Relaxed point defects in Cr3Si4 (I4/mmm)

Each is one defect in a periodic cell, named by the atoms that it adds and removes. Nearby atoms may have rearranged, and its site needn't be the most stable one. Unless it was free, the lattice is the bulk crystal's, which may come from another functional.

Zn in place of one Cr atom (Cr29Si40Zn), relaxed in r2SCAN:
70
Lattice="-3.0233 -9.0699 0 -9.0699 3.0233 0 -4.5349 -1.5116 -8.8739" pbc="T T T"
Cr -7.561 -10.578 -8.872
Cr -13.607 -7.561 -8.871
Cr -7.555 -7.554 -8.871
Cr -13.601 -4.538 -8.872
Si -12.09 -6.05 -7.65
Si -9.068 -6.047 -7.657
Si -12.098 -3.025 -7.657
Si -6.045 -3.023 -7.652
Si -9.069 0.002 -7.656
Si -9.07 -9.069 -7.646
Si -15.116 -6.048 -7.644
Si -6.046 -6.046 -7.65
Si -9.072 -3.02 -7.644
Si -12.095 0 -7.646
Si -13.608 -7.562 -6.296
Si -10.573 -7.564 -6.307
Si -7.556 -7.559 -6.297
Si -13.61 -4.544 -6.306
Si -10.583 -4.536 -6.307
Si -7.551 -4.528 -6.305
Si -4.536 -4.533 -6.298
Si -10.591 -1.504 -6.305
Si -7.554 -1.509 -6.295
Si -4.537 -1.511 -6.306
Cr -6.017 -9.043 -5.167
Cr -12.079 -6.044 -5.156
Cr -9.074 -6.032 -5.159
Cr -6.045 -6.046 -5.16
Cr -6.077 -3.05 -5.171
Cr -12.088 -3.037 -5.158
Cr -9.084 -3.027 -5.163
Cr -12.067 -0.03 -5.168
Cr -9.07 -0.001 -5.16
Cr -6.074 0.03 -5.167
Cr -10.601 -7.536 -3.722
Cr -7.56 -7.542 -3.717
Cr -4.513 -7.54 -3.721
Cr -7.58 -4.554 -3.722
Cr -4.533 -4.553 -3.718
Cr -10.582 -4.536 -3.718
Cr -10.563 -1.533 -3.722
Cr -7.576 -1.512 -3.717
Zn -4.535 -1.512 -3.745
Cr -10.564 1.514 -3.716
Si -12.094 -6.041 -2.561
Si -9.076 -6.048 -2.563
Si -6.046 -6.046 -2.563
Si -6.101 -3.078 -2.569
Si -2.968 -3.077 -2.567
Si -12.087 -3.023 -2.562
Si -9.069 -3.029 -2.564
Si -9.07 0.001 -2.562
Si -6.102 0.053 -2.567
Si -2.969 0.056 -2.565
Si -7.56 -7.565 -1.232
Si -4.521 -7.538 -1.211
Si -7.573 -4.554 -1.214
Si -10.58 -4.534 -1.213
Si -4.532 -4.528 -1.233
Si -10.563 -1.527 -1.213
Si -7.553 -1.513 -1.233
Si -4.535 -1.511 -1.172
Si -1.52 -1.511 -1.23
Si -7.575 1.525 -1.211
Cr -6.047 -6.045 0
Cr -6.046 -3.024 -0.013
Cr -3.025 -3.023 -0.013
Cr -9.07 -0.002 0.001
Cr -6.047 -0.002 -0.014
Cr -3.025 0.001 -0.013

Zn in place of one Si atom (Cr30Si39Zn), relaxed in r2SCAN:
70
Lattice="-3.0233 -9.0699 0 -9.0699 3.0233 0 -4.5349 -1.5116 -8.8739" pbc="T T T"
Cr -16.622 -7.557 -8.872
Cr -10.622 -4.574 -8.836
Cr -7.52 -4.576 -8.837
Cr -10.62 -1.473 -8.837
Cr -7.519 -1.473 -8.837
Si -9.071 -9.062 -7.651
Si -15.113 -6.042 -7.656
Si -9.07 -3.024 -7.695
Si -6.049 -3.027 -7.652
Si -12.093 -0.001 -7.651
Si -12.095 -6.05 -7.649
Si -9.071 -6.048 -7.649
Si -6.042 -6.049 -7.649
Si -12.094 -3.024 -7.649
Si -9.07 0.002 -7.649
Si -13.604 -7.558 -6.307
Si -10.583 -7.556 -6.303
Si -7.556 -7.555 -6.307
Si -13.602 -4.535 -6.304
Si -10.58 -4.534 -6.315
Si -7.561 -4.535 -6.317
Si -4.534 -4.538 -6.306
Si -10.579 -1.515 -6.317
Si -7.562 -1.513 -6.319
Si -4.535 -1.509 -6.33
Cr -6.046 -9.069 -5.156
Cr -9.07 -3.024 -5.155
Cr -6.047 -3.022 -5.154
Cr -12.096 0.002 -5.153
Cr -6.044 0.004 -5.153
Cr -12.095 -6.049 -5.146
Cr -9.07 -6.046 -5.147
Cr -6.044 -6.049 -5.147
Cr -12.093 -3.025 -5.147
Cr -9.071 0 -5.148
Cr -4.534 -1.512 -3.819
Cr -10.582 -7.559 -3.721
Cr -7.558 -7.557 -3.724
Cr -4.537 -7.558 -3.721
Cr -10.582 -4.536 -3.723
Cr -7.557 -4.536 -3.726
Cr -4.536 -4.537 -3.724
Cr -10.582 -1.51 -3.726
Cr -7.56 -1.511 -3.729
Cr -10.579 1.512 -3.723
Si -9.067 -6.052 -2.563
Si -12.099 -6.049 -2.563
Si -6.048 -6.046 -2.559
Si -12.096 -3.017 -2.563
Si -9.064 -3.02 -2.566
Si -6.034 -3.01 -2.569
Si -3.036 -3.011 -2.568
Si -9.07 -0.001 -2.56
Si -6.033 -0.014 -2.568
Si -3.037 -0.014 -2.567
Si -7.558 -7.585 -1.212
Si -4.536 -7.556 -1.22
Si -10.581 -4.534 -1.225
Si -7.558 -4.536 -1.221
Si -4.536 -4.508 -1.213
Si -10.579 -1.511 -1.221
Si -7.532 -1.511 -1.213
Zn -4.535 -1.513 -1.249
Si -1.538 -1.513 -1.213
Si -7.56 1.511 -1.22
Cr -3.022 -6.051 0
Cr -9.071 -6.041 0
Cr -6.048 -6.046 0
Cr -9.075 -3.024 -0.001
Cr -9.07 -0.001 0
